Relaxed crystal structures

Li2BaSn (Pmmn), relaxed in r2SCAN+rVV10:
{"group": "Pmmn", "origin": 2, "cell": {"a": 7.184, "b": 4.905, "c": 6.356}, "sites": [["Ba", "2b", 0.25, 0.75, 0.6149], ["Sn", "2a", 0.25, 0.25, 0.1939], ["Li", "4f", 0.9505, 0.25, 0.8988]]}

Na2PbSn (R3m), relaxed in r2SCAN+rVV10:
{"group": "R3m", "cell": {"a": 4.874, "c": 17.825}, "sites": [["Na", "3a", 0, 0, 0.126], ["Na", "3a", 0, 0, 0.9057], ["Sn", "3a", 0, 0, 0.3124], ["Pb", "3a", 0, 0, 0.7157]]}

Na2CdSn (P4/nmm), relaxed in r2SCAN+rVV10:
{"group": "P4/nmm", "origin": 2, "cell": {"a": 5.135, "c": 7.37}, "sites": [["Cd", "2a", 0.75, 0.25, 0], ["Na", "2b", 0.75, 0.25, 0.5], ["Sn", "2c", 0.25, 0.25, 0.2324], ["Na", "2c", 0.25, 0.25, 0.7678]]}

Sr2HgSn (Fm-3m), relaxed in r2SCAN+rVV10:
{"group": "Fm-3m", "cell": {"a": 8}, "sites": [["Sr", "8c", 0.25, 0.25, 0.25], ["Hg", "4a", 0, 0, 0], ["Sn", "4b", 0.5, 0.5, 0.5]]}

Sr2HgSn (Cmcm), relaxed in r2SCAN+rVV10:
{"group": "Cmcm", "cell": {"a": 8.01, "b": 11.437, "c": 5.49}, "sites": [["Sr", "8g", 0.2467, 0.1117, 0.25], ["Hg", "4c", 0, 0.3577, 0.25], ["Sn", "4c", 0, 0.847, 0.25]]}
